Relaxed surfaces of La5Zn2O2 (Ima2)

Miller indices refer to the conventional cell with roughly a = 18.7 Å, b = 7.0 Å, c = 7.2 Å. A slab's termination, or an adsorbate's site, needn't be the most stable one. Unless it was free, the lattice is the bulk crystal's, which may come from another functional.

A (100) slab (40 La, 16 O and 16 Zn atoms), relaxed in r2SCAN+rVV10:
72
Lattice="7.2396 0 0 0 13.887 0 0 0 34.2483" pbc="T T F"
O 5.639 0.616 8.02
O 2.019 2.856 8.02
La 0.65 1.036 8.077
La 4.27 2.436 8.077
La 1.4 4.154 9.841
La 5.02 13.204 9.841
La 5.159 6.807 9.948
La 1.54 10.552 9.948
Zn 5.435 3.813 10.409
Zn 1.636 7.15 10.363
Zn 5.256 10.208 10.363
Zn 1.815 13.546 10.409
La 3.418 1.741 11.977
La 7.038 1.731 11.977
La 3.41 8.667 12.213
La 7.03 8.691 12.213
O 5.218 0.015 12.396
O 1.598 3.457 12.396
O 5.221 6.938 12.459
O 1.602 10.421 12.459
La 3.501 5.112 12.777
La 7.12 12.246 12.777
La 7.094 5.284 12.856
La 3.474 12.075 12.856
Zn 5.425 3.695 14.802
Zn 1.879 6.705 14.841
Zn 5.498 10.654 14.841
Zn 1.805 13.664 14.802
La 5.072 0.718 14.995
La 1.452 2.753 14.995
La 5.015 7.668 15.073
La 1.395 9.691 15.073
O 1.658 3.663 17.094
La 3.716 4.885 17.129
La 0.097 5.53 17.119
La 3.716 11.829 17.119
La 0.097 12.474 17.129
O 5.278 13.695 17.094
O 5.278 6.752 17.155
O 1.658 10.607 17.155
La 5.015 0.724 19.175
La 1.395 2.747 19.175
La 5.072 7.662 19.254
La 1.452 9.697 19.254
Zn 5.498 3.711 19.407
Zn 1.805 6.72 19.446
Zn 5.425 10.639 19.446
Zn 1.879 13.648 19.407
La 3.474 5.131 21.393
La 7.094 12.228 21.393
La 7.12 5.303 21.472
La 3.501 12.056 21.472
O 1.602 3.477 21.789
O 5.221 13.882 21.789
O 5.218 6.958 21.852
O 1.598 10.401 21.852
La 3.41 1.724 22.036
La 7.03 1.748 22.036
La 3.418 8.685 22.272
La 7.038 8.674 22.272
Zn 1.815 6.602 23.839
Zn 5.435 10.757 23.839
Zn 1.636 0.207 23.885
Zn 5.256 3.265 23.885
La 1.54 3.609 24.3
La 5.159 13.75 24.3
La 5.02 6.261 24.407
La 1.4 11.098 24.407
O 5.639 7.559 26.228
La 0.65 7.98 26.171
La 4.27 9.379 26.171
O 2.019 9.8 26.228

A (100) slab with La2O2 beyond the crystal's formula (12 La, 6 O and 4 Zn atoms), relaxed in r2SCAN+rVV10:
22
Lattice="6.9435 0 0 0 7.2396 0 0 0 24.9441" pbc="T T F"
O 3.93 1.672 7.902
O 6.485 5.292 7.902
La 5.656 0.18 7.998
La 4.759 3.8 7.998
La 2.762 1.359 9.844
La 0.709 4.979 9.844
Zn 6.768 1.946 10.153
Zn 3.647 5.566 10.153
La 5.128 3.542 12.09
La 5.288 7.162 12.09
O 3.472 1.653 12.472
O 0 5.273 12.472
La 1.816 3.542 12.855
La 1.656 7.162 12.855
Zn 0.175 1.946 14.792
Zn 3.297 5.566 14.792
La 4.181 1.359 15.101
La 6.234 4.979 15.101
La 1.287 0.18 16.946
La 2.185 3.8 16.946
O 3.013 1.672 17.042
O 0.458 5.292 17.042

A (100) slab with La10Zn4 beyond the crystal's formula (40 La, 12 O and 16 Zn atoms), relaxed in r2SCAN+rVV10:
68
Lattice="7.2396 0 0 0 13.887 0 0 0 34.2483" pbc="T T F"
La 7.197 1.566 8.767
La 3.577 1.906 8.767
La 1.451 4.334 9.895
La 5.071 13.025 9.895
La 5.219 6.876 9.996
La 1.599 10.483 9.996
Zn 5.427 3.86 10.259
Zn 1.807 13.499 10.259
Zn 1.706 7.207 10.472
Zn 5.325 10.152 10.472
La 3.379 1.684 11.854
La 6.999 1.788 11.854
La 3.47 8.664 12.327
La 7.09 8.695 12.327
O 1.608 3.473 12.368
O 5.227 13.885 12.368
O 5.27 6.931 12.511
O 1.65 10.427 12.511
La 3.562 5.081 12.741
La 7.181 12.278 12.741
La 7.128 5.294 12.862
La 3.509 12.064 12.862
Zn 5.489 3.659 14.802
Zn 1.941 6.732 14.777
Zn 5.561 10.627 14.777
Zn 1.869 13.7 14.802
La 5.127 0.695 14.941
La 1.508 2.777 14.941
La 5.01 7.642 15.136
La 1.39 9.717 15.136
O 1.737 3.706 17.058
La 3.846 4.81 17.15
La 0.226 5.606 17.099
La 3.846 11.753 17.099
La 0.226 12.549 17.15
O 5.357 13.653 17.058
O 5.357 6.71 17.19
O 1.737 10.649 17.19
La 5.01 0.698 19.112
La 1.39 2.774 19.112
La 5.127 7.638 19.307
La 1.508 9.72 19.307
Zn 1.869 6.757 19.447
Zn 5.489 10.602 19.447
Zn 5.561 3.684 19.471
Zn 1.941 13.675 19.471
La 3.509 5.121 21.386
La 7.128 12.238 21.386
La 7.181 5.334 21.507
La 3.562 12.025 21.507
O 1.65 3.484 21.738
O 5.27 13.875 21.738
La 3.47 1.72 21.921
La 7.09 1.752 21.921
O 5.227 6.942 21.88
O 1.608 10.417 21.88
La 3.379 8.627 22.395
La 6.999 8.732 22.395
Zn 1.706 0.263 23.776
Zn 5.325 3.209 23.776
Zn 1.807 6.555 23.99
Zn 5.427 10.803 23.99
La 1.599 3.539 24.252
La 5.219 13.82 24.252
La 5.071 6.081 24.353
La 1.451 11.277 24.353
La 7.197 8.509 25.482
La 3.577 8.849 25.482

A (100) slab with La7Zn2 beyond the crystal's formula (22 La, 6 O and 8 Zn atoms), relaxed in r2SCAN+rVV10:
36
Lattice="6.9435 0 0 0 7.2396 0 0 0 34.2483" pbc="T T F"
La 4.918 3.594 8.238
La 5.497 7.214 8.238
La 2.698 1.439 9.876
La 0.773 5.059 9.876
Zn 6.774 1.968 10.107
Zn 3.641 5.588 10.107
La 5.115 3.576 12.027
La 5.3 7.196 12.027
O 3.506 1.671 12.456
O 6.909 5.291 12.456
La 1.75 3.495 12.877
La 1.721 7.115 12.877
Zn 0.271 1.791 14.858
Zn 3.201 5.41 14.858
La 4.251 1.534 15.033
La 6.164 5.153 15.033
La 1.556 0.003 17.124
O 3.338 1.679 17.124
La 1.916 3.622 17.124
O 0.134 5.299 17.124
La 4.251 1.534 19.215
La 6.164 5.153 19.215
Zn 0.271 1.791 19.39
Zn 3.201 5.41 19.39
La 1.75 3.495 21.372
La 1.721 7.115 21.372
O 3.506 1.671 21.792
O 6.909 5.291 21.792
La 5.115 3.576 22.221
La 5.3 7.196 22.221
Zn 6.774 1.968 24.141
Zn 3.641 5.588 24.141
La 2.698 1.439 24.372
La 0.773 5.059 24.372
La 4.918 3.594 26.01
La 5.497 7.214 26.01

A (100) slab (10 La, 4 O and 4 Zn atoms), relaxed in RPBE with the first 10 atoms held:
18
Lattice="7.1185 0 0 0 7.3486 0 0 0 22.9772" pbc="T T F"
La 2.803 1.558 9.931
La 0.756 5.232 9.931
Zn 6.891 1.857 10.114
Zn 3.787 5.531 10.114
La 5.302 3.574 12.097
La 5.376 7.248 12.097
O 3.559 1.696 12.544
O 0 5.371 12.544
La 1.817 3.574 12.991
La 1.742 7.248 12.991
O 3.952 1.698 7.935
O 6.726 5.372 7.935
La 5.556 0.026 7.99
La 5.122 3.7 7.99
Zn 7.052 1.782 14.721
Zn 3.625 5.456 14.721
La 3.959 1.688 15.012
La 6.719 5.363 15.012

A (100) slab (10 La, 4 O and 4 Zn atoms), relaxed in RPBE with the first 8 atoms held:
18
Lattice="7.1185 0 0 0 7.3486 0 0 0 22.9772" pbc="T T F"
La 5.556 0.026 6.74
O 3.952 1.698 6.685
La 5.122 3.7 6.74
O 6.726 5.372 6.685
La 2.803 1.558 8.681
La 0.756 5.232 8.681
Zn 6.891 1.857 8.864
Zn 3.787 5.531 8.864
La 5.283 3.572 10.963
La 5.395 7.247 10.963
O 3.558 1.673 11.369
O 0.001 5.348 11.369
La 1.747 3.482 11.638
La 1.812 7.156 11.638
Zn 7.04 1.664 13.409
Zn 3.638 5.338 13.409
La 3.862 1.68 13.789
La 6.816 5.355 13.789

A (100) slab (10 La, 4 O and 4 Zn atoms), relaxed in RPBE with the first 10 atoms held:
18
Lattice="7.1185 0 0 0 7.3486 0 0 0 22.9772" pbc="T T F"
La 3.959 1.688 6.716
La 6.719 5.363 6.716
Zn 7.052 1.782 7.006
Zn 3.625 5.456 7.006
La 1.817 3.574 8.736
La 1.742 7.248 8.736
O 3.559 1.696 9.183
O 0 5.371 9.183
La 5.302 3.574 9.63
La 5.376 7.248 9.63
Zn 6.956 1.975 11.608
Zn 3.736 5.647 11.625
La 2.842 1.483 11.843
La 0.726 5.156 11.842
La 5.705 0.152 13.74
O 4.026 1.726 13.821
La 4.986 3.825 13.759
O 6.664 5.399 13.823

A (011) slab (20 La, 8 O and 8 Zn atoms), relaxed in RPBE with the first 18 atoms held:
36
Lattice="10.2311 0 0 -5.1156 9.448 0 0 0 23.8079" pbc="T T F"
La 4.121 2.613 9.789
La 4.121 6.835 9.789
O -1.291 4.724 10.319
O 3.695 0 10.428
O 8.81 0 10.428
La 1.14 0.447 10.483
La 1.14 9.001 10.483
O 3.589 4.724 10.561
La 1.115 4.724 10.69
La 8.185 2.613 10.875
La -2.046 6.835 10.875
Zn 1.492 2.43 12.933
Zn 1.492 7.018 12.933
La 3.831 0.447 12.986
La 4.037 4.724 12.954
La 3.831 9.001 12.986
Zn 6.291 2.43 13.26
Zn 6.291 7.018 13.26
La -1.457 4.724 7.9
La 8.897 0.282 7.967
La -1.334 9.166 7.967
Zn 6.58 2.168 8.076
Zn -3.651 7.28 8.076
Zn 1.083 2.558 8.277
Zn 1.083 6.89 8.277
La -0.726 2.633 15.017
La -0.726 6.815 15.017
O 3.773 0.078 15.472
O 3.773 9.37 15.472
La 6.464 0.488 15.621
O -1.429 4.724 15.576
O 3.936 4.724 15.587
La 6.469 4.724 15.604
La -3.767 8.96 15.621
La 3.298 2.534 15.92
La 3.298 6.915 15.92

A (011) slab (20 La, 8 O and 8 Zn atoms), relaxed in RPBE with the first 18 atoms held:
36
Lattice="10.2311 0 0 -5.1156 9.448 0 0 0 23.8079" pbc="T T F"
La -1.457 4.724 6.65
La 8.897 0.282 6.717
La -1.334 9.166 6.717
Zn 6.58 2.168 6.826
Zn -3.651 7.28 6.826
Zn 1.083 2.558 7.027
Zn 1.083 6.89 7.027
La 4.121 2.613 8.539
La 4.121 6.835 8.539
O -1.291 4.724 9.069
O 3.695 0 9.178
O 8.81 0 9.178
La 1.14 0.447 9.233
La 1.14 9.001 9.233
O 3.589 4.724 9.311
La 1.115 4.724 9.44
La 8.185 2.613 9.625
La -2.046 6.835 9.625
La 3.889 0.43 11.688
La 3.974 4.724 11.707
La 3.889 9.018 11.688
Zn 1.557 2.404 11.759
Zn 1.557 7.044 11.759
Zn 6.304 2.445 12.071
Zn 6.304 7.003 12.071
La -0.711 2.63 13.782
La -0.711 6.819 13.782
O 3.854 0.054 14.204
O 3.854 9.394 14.204
La 6.496 0.451 14.344
O -1.409 4.724 14.341
La -3.735 8.997 14.344
O 3.97 4.724 14.353
La 6.487 4.724 14.362
La 3.361 2.511 14.661
La 3.361 6.937 14.661

A (011) slab (20 La, 8 O and 8 Zn atoms), relaxed in RPBE with the first 18 atoms held:
36
Lattice="10.2311 0 0 -5.1156 9.448 0 0 0 23.8079" pbc="T T F"
La 3.298 2.534 6.638
La 3.298 6.915 6.638
La 6.464 0.488 6.937
La -3.767 8.96 6.937
O -1.429 4.724 6.982
O 3.936 4.724 6.971
La 6.469 4.724 6.953
O 3.773 0.078 7.086
O 3.773 9.37 7.086
La -0.726 2.633 7.541
La -0.726 6.815 7.541
Zn 6.291 2.43 9.298
Zn 6.291 7.018 9.298
La 3.831 0.447 9.572
Zn 1.492 2.43 9.625
La 4.037 4.724 9.604
Zn 1.492 7.018 9.625
La 3.831 9.001 9.572
La 8.183 2.567 11.713
La -2.048 6.881 11.713
La 1.053 4.724 11.907
O 3.516 4.724 11.978
La 1.149 0.475 12.07
La 1.149 8.973 12.07
O 3.715 0.009 12.195
O 3.715 9.439 12.195
O -1.379 4.724 12.506
La 4.111 2.601 12.649
La 4.111 6.847 12.649
Zn 1.09 2.537 14.304
Zn 1.09 6.911 14.304
Zn 6.518 2.093 14.47
Zn -3.713 7.355 14.47
La 8.884 0.239 14.618
La -1.347 9.209 14.618
La -1.536 4.724 14.747

A (011) slab with N added as an adsorbate (20 La, 1 N, 8 O and 8 Zn atoms), relaxed in RPBE with the first 18 atoms held:
37
Lattice="10.2311 0 0 -5.1156 9.448 0 0 0 23.8079" pbc="T T F"
La -1.457 4.724 6.65
La 8.897 0.282 6.717
La -1.334 9.166 6.717
Zn 6.58 2.168 6.826
Zn -3.651 7.28 6.826
Zn 1.083 2.558 7.027
Zn 1.083 6.89 7.027
La 4.121 2.613 8.539
La 4.121 6.835 8.539
O -1.291 4.724 9.069
O 3.695 0 9.178
O 8.81 0 9.178
La 1.14 0.447 9.233
La 1.14 9.001 9.233
O 3.589 4.724 9.311
La 1.115 4.724 9.44
La 8.185 2.613 9.625
La -2.046 6.835 9.625
Zn 1.542 2.395 11.603
La 3.903 0.42 11.717
La 3.913 4.654 11.736
La 3.858 9.079 11.695
Zn 1.503 7.04 11.803
Zn 6.277 2.448 12.032
Zn 6.187 7.026 12.003
La -0.382 2.907 13.952
La -0.698 7.055 13.99
O 3.756 0.043 14.173
O 3.8 9.373 14.215
La 6.547 4.757 14.26
La 6.697 0.564 14.383
O 4.048 4.757 14.391
O -1.386 4.965 14.481
La -3.909 9.16 14.527
La 3.319 6.839 14.657
La 3.385 2.464 14.848
N 1.264 1.873 15.16

A (011) slab with N added as an adsorbate (20 La, 1 N, 8 O and 8 Zn atoms), relaxed in RPBE with the first 18 atoms held:
37
Lattice="10.2311 0 0 -5.1156 9.448 0 0 0 23.8079" pbc="T T F"
La 3.298 2.534 6.638
La 3.298 6.915 6.638
La 6.464 0.488 6.937
La -3.767 8.96 6.937
O -1.429 4.724 6.982
O 3.936 4.724 6.971
La 6.469 4.724 6.953
O 3.773 0.078 7.086
O 3.773 9.37 7.086
La -0.726 2.633 7.541
La -0.726 6.815 7.541
Zn 6.291 2.43 9.298
Zn 6.291 7.018 9.298
La 3.831 0.447 9.572
Zn 1.492 2.43 9.625
La 4.037 4.724 9.604
Zn 1.492 7.018 9.625
La 3.831 9.001 9.572
La -2.076 6.798 11.789
La 8.112 2.531 11.937
La 1.047 4.752 11.918
La 1.129 0.436 12.029
O 3.496 4.751 11.954
La 1.074 8.894 12.104
O -1.451 9.386 12.152
O 8.801 0.011 12.322
La 4.037 2.558 12.524
O -1.343 4.681 12.56
La 4.116 6.848 12.671
Zn 1.323 2.469 14.31
Zn 1.144 6.983 14.387
Zn 6.122 1.73 14.541
N 8.051 2.411 14.478
Zn -3.69 7.168 14.563
La -1.504 9.219 14.636
La 8.941 0.368 14.773
La -1.446 4.488 14.881

A (011) slab (20 La, 8 O and 8 Zn atoms), relaxed in RPBE with the first 18 atoms held:
36
Lattice="10.2311 0 0 -5.1156 9.448 0 0 0 23.8079" pbc="T T F"
La -1.457 4.724 6.65
La 8.897 0.282 6.717
La -1.334 9.166 6.717
Zn 6.58 2.168 6.826
Zn -3.651 7.28 6.826
Zn 1.083 2.558 7.027
Zn 1.083 6.89 7.027
La 4.121 2.613 8.539
La 4.121 6.835 8.539
O -1.291 4.724 9.069
O 3.695 0 9.178
O 8.81 0 9.178
La 1.14 0.447 9.233
La 1.14 9.001 9.233
O 3.589 4.724 9.311
La 1.115 4.724 9.44
La 8.185 2.613 9.625
La -2.046 6.835 9.625
La 3.914 0.451 11.713
Zn 1.582 2.391 11.681
La 3.972 4.633 11.706
La 3.854 9.037 11.671
Zn 1.513 7.018 11.79
Zn 6.354 2.447 12.083
Zn 6.24 7.011 12.068
La -0.625 2.834 13.668
La -0.759 6.996 13.871
O 3.723 0.086 14.197
O 9.02 0.058 14.199
O -1.409 4.857 14.339
La 6.73 0.561 14.428
O 3.973 4.663 14.375
La 6.497 4.731 14.367
La -3.908 9.059 14.358
La 3.268 6.804 14.569
La 3.406 2.433 14.76

A (510) slab (30 La, 12 O and 12 Zn atoms), relaxed in RPBE with the first 20 atoms held:
54
Lattice="7.3486 0 0 -3.6743 20.1488 0 0 0 25.283" pbc="T T F"
Zn 1.857 13.807 10.787
O 1.696 18.292 11.158
Zn 5.531 2.627 11.529
O 5.388 6.496 12.072
La 1.558 1.844 12.151
Zn -1.818 11.066 12.243
La -0.1 16.897 12.405
La 3.574 16.962 12.37
La 1.558 10.111 12.542
La 0.025 5.253 12.732
O -1.978 15.148 12.827
La 3.699 4.894 12.922
La 5.232 0.036 13.112
La -0.1 13.399 13.249
La 3.574 13.334 13.284
Zn -1.818 19.23 13.411
La 5.232 8.303 13.502
O 1.713 3.651 13.582
Zn 1.857 7.52 14.125
O 1.696 12.004 14.496
O 5.419 4.302 8.462
Zn -1.57 9.028 8.484
O -1.913 12.689 8.912
La -0.008 3.228 8.98
La 1.508 7.985 9.007
La 3.683 2.933 9.103
La 1.685 16.545 9.273
Zn -2.23 17.345 9.307
La 0.023 11.61 9.393
La 3.774 11.214 9.603
O 1.648 1.221 9.69
La 5.188 6.265 9.743
La 3.35 19.774 9.919
La -0.31 19.584 9.96
Zn 1.96 5.21 10.218
O 1.735 9.858 10.158
La -2.063 14.512 10.246
Zn 1.84 16.271 14.933
Zn 5.717 4.933 15.444
La -2.09 15.768 15.412
O 5.378 0.242 15.519
La -0.281 10.702 15.666
La 1.436 3.745 15.832
La 3.361 10.505 15.758
O 5.266 8.843 16.045
La 3.798 19.108 16.012
La 0.057 18.631 16.246
Zn -2.198 12.923 16.355
La 1.668 13.629 16.439
La -0.091 7.364 16.509
La 5.148 2.166 16.62
La 3.766 6.919 16.585
O -1.916 17.608 16.715
Zn 2.123 1.096 17.215

A (510) slab (30 La, 12 O and 12 Zn atoms), relaxed in RPBE with the first 35 atoms held:
54
Lattice="7.3486 0 0 -3.6743 20.1488 0 0 0 25.283" pbc="T T F"
Zn 2.123 1.096 6.818
O -1.916 17.608 7.318
La 5.148 2.166 7.413
La 3.766 6.919 7.448
La -0.091 7.364 7.524
La 1.668 13.629 7.594
Zn -2.198 12.923 7.678
La 0.057 18.631 7.787
O 5.266 8.843 7.988
La 3.798 19.108 8.021
La 1.436 3.745 8.201
La 3.361 10.505 8.275
La -0.281 10.702 8.367
O 5.378 0.242 8.514
Zn 5.717 4.933 8.589
La -2.09 15.768 8.621
Zn 1.84 16.271 9.1
O 1.696 12.004 9.537
Zn 1.857 7.52 9.908
O 1.713 3.651 10.451
La 5.232 8.303 10.531
Zn -1.818 19.23 10.622
La 3.574 13.334 10.749
La -0.1 13.399 10.784
La 5.232 0.036 10.921
La 3.699 4.894 11.111
O -1.978 15.148 11.206
La 0.025 5.253 11.301
La 1.558 10.111 11.491
La -0.1 16.897 11.628
La 3.574 16.962 11.663
Zn -1.818 11.066 11.79
La 1.558 1.844 11.882
O 5.388 6.496 11.961
Zn 5.531 2.627 12.504
O 1.623 18.31 12.906
Zn 1.837 14.064 13.303
Zn 1.959 5.272 13.817
La -2.078 14.578 13.798
O 1.745 9.919 13.874
La -0.365 19.625 14.085
La 3.297 19.835 14.106
O 1.62 1.268 14.348
La 5.2 6.309 14.289
La 3.782 11.278 14.413
La 0.04 11.699 14.601
Zn -2.292 17.405 14.749
La 1.657 16.701 14.832
La 3.697 2.987 14.92
La 1.518 8.051 15.036
La 0.008 3.268 15.056
O -1.903 12.746 15.116
Zn -1.553 9.096 15.499
O 5.428 4.345 15.569

A (510) slab with N added as an adsorbate (30 La, 1 N, 12 O and 12 Zn atoms), relaxed in RPBE with the first 35 atoms held:
55
Lattice="7.3486 0 0 -3.6743 20.1488 0 0 0 25.283" pbc="T T F"
O 5.419 4.302 7.212
Zn -1.57 9.028 7.234
La -0.008 3.228 7.73
O -1.913 12.689 7.662
La 1.508 7.985 7.757
La 3.683 2.933 7.853
La 1.685 16.545 8.023
La 0.023 11.61 8.143
Zn -2.23 17.345 8.057
O 1.648 1.221 8.44
La 3.774 11.214 8.353
La 5.188 6.265 8.493
La -0.31 19.584 8.71
La 3.35 19.774 8.669
O 1.735 9.858 8.908
Zn 1.96 5.21 8.968
La -2.063 14.512 8.996
Zn 1.857 13.807 9.537
O 1.696 18.292 9.908
Zn 5.531 2.627 10.279
O 5.388 6.496 10.822
La 1.558 1.844 10.901
Zn -1.818 11.066 10.993
La 3.574 16.962 11.12
La -0.1 16.897 11.155
La 1.558 10.111 11.292
La 0.025 5.253 11.482
O -1.978 15.148 11.577
La 3.699 4.894 11.672
La 5.232 0.036 11.862
La 3.574 13.334 12.034
La -0.1 13.399 11.999
Zn -1.818 19.23 12.161
O 1.713 3.651 12.332
La 5.232 8.303 12.252
Zn 2.01 7.615 12.921
O 1.618 11.993 13.297
Zn 1.845 16.237 13.673
Zn 5.693 4.779 14.162
La -2.069 15.701 14.174
O 5.42 0.221 14.252
La 3.276 10.418 14.476
La -0.398 10.701 14.472
O 5.29 9.019 14.64
La 1.542 3.749 14.693
La 3.779 19.002 14.78
La 0.045 18.587 14.957
Zn 4.994 12.892 15.166
La 1.656 13.619 15.203
La 0.137 7.103 15.35
La 5.202 2.057 15.47
O -1.904 17.541 15.476
La 3.781 6.732 15.552
N 1.844 5.77 15.813
Zn 2.125 0.988 15.995

A (510) slab with N added as an adsorbate (30 La, 1 N, 12 O and 12 Zn atoms), relaxed in RPBE with the first 35 atoms held:
55
Lattice="7.3486 0 0 -3.6743 20.1488 0 0 0 25.283" pbc="T T F"
O 5.419 4.302 7.212
Zn -1.57 9.028 7.234
La -0.008 3.228 7.73
O -1.913 12.689 7.662
La 1.508 7.985 7.757
La 3.683 2.933 7.853
La 1.685 16.545 8.023
La 0.023 11.61 8.143
Zn -2.23 17.345 8.057
O 1.648 1.221 8.44
La 3.774 11.214 8.353
La 5.188 6.265 8.493
La -0.31 19.584 8.71
La 3.35 19.774 8.669
O 1.735 9.858 8.908
Zn 1.96 5.21 8.968
La -2.063 14.512 8.996
Zn 1.857 13.807 9.537
O 1.696 18.292 9.908
Zn 5.531 2.627 10.279
O 5.388 6.496 10.822
La 1.558 1.844 10.901
Zn -1.818 11.066 10.993
La 3.574 16.962 11.12
La -0.1 16.897 11.155
La 1.558 10.111 11.292
La 0.025 5.253 11.482
O -1.978 15.148 11.577
La 3.699 4.894 11.672
La 5.232 0.036 11.862
La 3.574 13.334 12.034
La -0.1 13.399 11.999
Zn -1.818 19.23 12.161
O 1.713 3.651 12.332
La 5.232 8.303 12.252
Zn 1.945 7.552 13.047
O 1.683 11.999 13.269
Zn 1.802 16.366 13.711
Zn 5.975 5.086 14.126
O 5.314 0.283 14.239
La -2.038 15.764 14.181
La -0.329 10.856 14.425
La 3.333 10.439 14.497
La 1.511 3.736 14.605
N 3.782 4.391 14.722
O 5.376 8.968 14.712
La 3.683 19.06 14.755
La -0.045 18.757 14.958
La 5.011 2.413 15.184
Zn 4.97 12.947 15.208
La 1.724 13.695 15.189
La -0.119 7.556 15.335
La 3.811 6.539 15.435
O -1.982 17.624 15.447
Zn 1.95 1.061 16.043

A (510) slab with N added as an adsorbate (30 La, 1 N, 12 O and 12 Zn atoms), relaxed in RPBE with the first 35 atoms held:
55
Lattice="7.3486 0 0 -3.6743 20.1488 0 0 0 25.283" pbc="T T F"
O 5.419 4.302 7.212
Zn -1.57 9.028 7.234
La -0.008 3.228 7.73
O -1.913 12.689 7.662
La 1.508 7.985 7.757
La 3.683 2.933 7.853
La 1.685 16.545 8.023
La 0.023 11.61 8.143
Zn -2.23 17.345 8.057
O 1.648 1.221 8.44
La 3.774 11.214 8.353
La 5.188 6.265 8.493
La -0.31 19.584 8.71
La 3.35 19.774 8.669
O 1.735 9.858 8.908
Zn 1.96 5.21 8.968
La -2.063 14.512 8.996
Zn 1.857 13.807 9.537
O 1.696 18.292 9.908
Zn 5.531 2.627 10.279
O 5.388 6.496 10.822
La 1.558 1.844 10.901
Zn -1.818 11.066 10.993
La 3.574 16.962 11.12
La -0.1 16.897 11.155
La 1.558 10.111 11.292
La 0.025 5.253 11.482
O -1.978 15.148 11.577
La 3.699 4.894 11.672
La 5.232 0.036 11.862
La 3.574 13.334 12.034
La -0.1 13.399 11.999
Zn -1.818 19.23 12.161
O 1.713 3.651 12.332
La 5.232 8.303 12.252
O 1.635 12.006 13.247
Zn 1.845 7.648 13.295
Zn 0.484 0.642 13.632
Zn 1.672 16.113 13.574
La -1.948 15.927 14.203
La 3.649 10.941 14.336
La -0.01 10.413 14.524
La 1.826 3.254 14.616
Zn 4.129 5.4 14.615
O 5.344 9.071 14.703
La 5.606 2.486 14.918
Zn -1.621 13.032 15.103
La -0.869 19.389 15.132
La 1.651 13.637 15.218
La 2.793 18.552 15.244
O 4.906 0.141 15.293
N -0.145 4.097 15.284
La -0.378 6.267 15.344
O -2.403 17.7 15.573
La 3.682 8.015 15.86
